Relaxed structures: Y2NbIr3

In Y2NbIr3, one Nb atom in 6 was replaced by Sc, Hf or Ta. All runs used one cell of 36 atoms, in which the atoms and the lattice relaxed.

Y2NbIr3 (P63/mmc), relaxed in r2SCAN:
{"group": "P6_3/mmc", "cell": {"a": 5.609, "c": 8.251}, "sites": [["Ir", "6h", 0.1727, 0.3454, 0.25], ["Nb", "2a", 0, 0, 0], ["Y", "4f", "1/3", "2/3", 0.5631]]}

Y2NbIr3 (P63/mmc), relaxed in HSE06:
{"group": "P6_3/mmc", "cell": {"a": 5.603, "c": 8.188}, "sites": [["Ir", "6h", 0.1726, 0.3452, 0.25], ["Nb", "2a", 0, 0, 0], ["Y", "4f", "1/3", "2/3", 0.563]]}

Y2NbIr3 (P63/mmc), relaxed in HSEsol:
{"group": "P6_3/mmc", "cell": {"a": 5.561, "c": 8.136}, "sites": [["Ir", "6h", 0.1726, 0.3452, 0.75], ["Nb", "2a", 0, 0, 0], ["Y", "4f", "1/3", "2/3", 0.0636]]}

Sc substituting for Nb in Y2NbIr3 (P63/mmc), 1 in 6, relaxed in r2SCAN:
{"group": "R-3", "cell": {"a": 9.739, "c": 24.713}, "sites": [["Ir", "18f", 0.0004, 0.1749, 0.0856], ["Ir", "18f", 0.0007, 0.1721, 0.4165], ["Ir", "18f", 0.0011, 0.8285, 0.2502], ["Nb", "3b", 0, 0, 0.5], ["Nb", "6c", 0, 0, 0.166], ["Nb", "6c", 0, 0, 0.3331], ["Sc", "3a", 0, 0, 0], ["Y", "18f", 0, 0.666, 0.1459], ["Y", "18f", 0.0003, 0.6653, 0.021]]}

Sc substituting for Nb in Y2NbIr3 (P63/mmc), 1 in 6, relaxed in PBEsol:
{"group": "R-3", "cell": {"a": 9.631, "c": 24.689}, "sites": [["Ir", "18f", 0.0003, 0.826, 0.0855], ["Ir", "18f", 0.0006, 0.8284, 0.4165], ["Ir", "18f", 0.0009, 0.1726, 0.2504], ["Nb", "3b", 0, 0, 0.5], ["Nb", "6c", 0, 0, 0.1664], ["Nb", "6c", 0, 0, 0.3332], ["Sc", "3a", 0, 0, 0], ["Y", "18f", 0, 0.3339, 0.1457], ["Y", "18f", 0.0002, 0.3347, 0.0213]]}

Sc substituting for Nb in Y2NbIr3 (P63/mmc), 1 in 6, relaxed in HSE06:
{"group": "R-3", "cell": {"a": 9.731, "c": 24.525}, "sites": [["Ir", "18f", 0.0005, 0.175, 0.0859], ["Ir", "18f", 0.0009, 0.1719, 0.4166], ["Ir", "18f", 0.0014, 0.8291, 0.2503], ["Nb", "3b", 0, 0, 0.5], ["Nb", "6c", 0, 0, 0.1659], ["Nb", "6c", 0, 0, 0.3331], ["Sc", "3a", 0, 0, 0], ["Y", "18f", 0.0001, 0.3342, 0.8541], ["Y", "18f", 0.0004, 0.6651, 0.0207]]}

Sc substituting for Nb in Y2NbIr3 (P63/mmc), 1 in 6, relaxed in HSEsol:
{"group": "R-3", "cell": {"a": 9.658, "c": 24.359}, "sites": [["Ir", "18f", 0.0005, 0.1748, 0.0858], ["Ir", "18f", 0.0009, 0.172, 0.4166], ["Ir", "18f", 0.0013, 0.829, 0.2502], ["Nb", "3b", 0, 0, 0.5], ["Nb", "6c", 0, 0, 0.1659], ["Nb", "6c", 0, 0, 0.3332], ["Sc", "3a", 0, 0, 0], ["Y", "18f", 0.0002, 0.3342, 0.8543], ["Y", "18f", 0.0003, 0.6652, 0.0209]]}

Hf substituting for Nb in Y2NbIr3 (P63/mmc), 1 in 6, relaxed in r2SCAN:
{"group": "R-3", "cell": {"a": 9.741, "c": 24.742}, "sites": [["Hf", "3a", 0, 0, 0], ["Ir", "18f", 0.0002, 0.8253, 0.0848], ["Ir", "18f", 0.0006, 0.8283, 0.4165], ["Ir", "18f", 0.0008, 0.1727, 0.2502], ["Nb", "3b", 0, 0, 0.5], ["Nb", "6c", 0, 0, 0.1664], ["Nb", "6c", 0, 0, 0.3332], ["Y", "18f", 0, 0.333, 0.4793], ["Y", "18f", 0.0001, 0.3353, 0.0212]]}

Hf substituting for Nb in Y2NbIr3 (P63/mmc), 1 in 6, relaxed in PBEsol:
{"group": "R-3", "cell": {"a": 9.636, "c": 24.717}, "sites": [["Hf", "3a", 0, 0, 0], ["Ir", "18f", 0.0002, 0.8257, 0.0849], ["Ir", "18f", 0.0006, 0.8282, 0.4166], ["Ir", "18f", 0.0007, 0.1727, 0.2503], ["Nb", "3b", 0, 0, 0.5], ["Nb", "6c", 0, 0, 0.1666], ["Nb", "6c", 0, 0, 0.3333], ["Y", "18f", 0, 0.333, 0.4791], ["Y", "18f", 0, 0.3353, 0.0214]]}

Hf substituting for Nb in Y2NbIr3 (P63/mmc), 1 in 6, relaxed in HSE06:
{"group": "R-3", "cell": {"a": 9.731, "c": 24.569}, "sites": [["Hf", "3a", 0, 0, 0], ["Ir", "18f", 0.0003, 0.175, 0.0852], ["Ir", "18f", 0.0007, 0.1722, 0.4166], ["Ir", "18f", 0.0011, 0.8285, 0.2502], ["Nb", "3b", 0, 0, 0.5], ["Nb", "6c", 0, 0, 0.1663], ["Nb", "6c", 0, 0, 0.3333], ["Y", "18f", 0.0001, 0.6644, 0.0211], ["Y", "18f", 0.0002, 0.6672, 0.4793]]}

Hf substituting for Nb in Y2NbIr3 (P63/mmc), 1 in 6, relaxed in HSEsol:
{"group": "R-3", "cell": {"a": 9.654, "c": 24.419}, "sites": [["Hf", "3a", 0, 0, 0], ["Ir", "18f", 0.0003, 0.8254, 0.0851], ["Ir", "18f", 0.0007, 0.8285, 0.4166], ["Ir", "18f", 0.001, 0.1726, 0.2502], ["Nb", "3b", 0, 0, 0.5], ["Nb", "6c", 0, 0, 0.1663], ["Nb", "6c", 0, 0, 0.3332], ["Y", "18f", 0.0001, 0.3356, 0.0213], ["Y", "18f", 0.0003, 0.3339, 0.1458]]}

Ta substituting for Nb in Y2NbIr3 (P63/mmc), 1 in 6, relaxed in r2SCAN:
{"group": "R-3", "cell": {"a": 9.717, "c": 24.742}, "sites": [["Ir", "18f", 0, 0.1726, 0.5834], ["Ir", "18f", 0, 0.8272, 0.0829], ["Ir", "18f", 0, 0.8274, 0.7501], ["Nb", "3b", 0, 0, 0.5], ["Nb", "6c", 0, 0, 0.1664], ["Nb", "6c", 0, 0, 0.3333], ["Ta", "3a", 0, 0, 0], ["Y", "18f", 0, 0.6667, 0.5209], ["Y", "18f", 0, 0.3334, 0.0211]]}

Ta substituting for Nb in Y2NbIr3 (P63/mmc), 1 in 6, relaxed in PBEsol:
{"group": "R-3", "cell": {"a": 9.615, "c": 24.71}, "sites": [["Ir", "18f", 0, 0.8275, 0.4166], ["Ir", "18f", 0, 0.8275, 0.7501], ["Ir", "18f", 0, 0.8273, 0.083], ["Nb", "3b", 0, 0, 0.5], ["Nb", "6c", 0, 0, 0.1665], ["Nb", "6c", 0, 0, 0.3333], ["Ta", "3a", 0, 0, 0], ["Y", "18f", 0, 0.6666, 0.1878], ["Y", "18f", 0, 0.3335, 0.0213]]}

Ta substituting for Nb in Y2NbIr3 (P63/mmc), 1 in 6, relaxed in HSE06:
{"group": "R-3", "cell": {"a": 9.706, "c": 24.562}, "sites": [["Ir", "18f", 0, 0.1725, 0.2499], ["Ir", "18f", 0, 0.8275, 0.4166], ["Ir", "18f", 0, 0.8272, 0.0831], ["Nb", "3b", 0, 0, 0.5], ["Nb", "6c", 0, 0, 0.1664], ["Nb", "6c", 0, 0, 0.3333], ["Ta", "3a", 0, 0, 0], ["Y", "18f", 0, 0.3335, 0.0211], ["Y", "18f", 0, 0.6668, 0.5209]]}

Ta substituting for Nb in Y2NbIr3 (P63/mmc), 1 in 6, relaxed in HSEsol:
{"group": "R-3", "cell": {"a": 9.635, "c": 24.399}, "sites": [["Ir", "18f", 0, 0.1725, 0.7501], ["Ir", "18f", 0, 0.1725, 0.4166], ["Ir", "18f", 0, 0.1729, 0.0831], ["Nb", "3b", 0, 0, 0.5], ["Nb", "6c", 0, 0, 0.1664], ["Nb", "6c", 0, 0, 0.3333], ["Ta", "3a", 0, 0, 0], ["Y", "18f", 0, 0.6665, 0.0213], ["Y", "18f", 0, 0.3332, 0.5211]]}
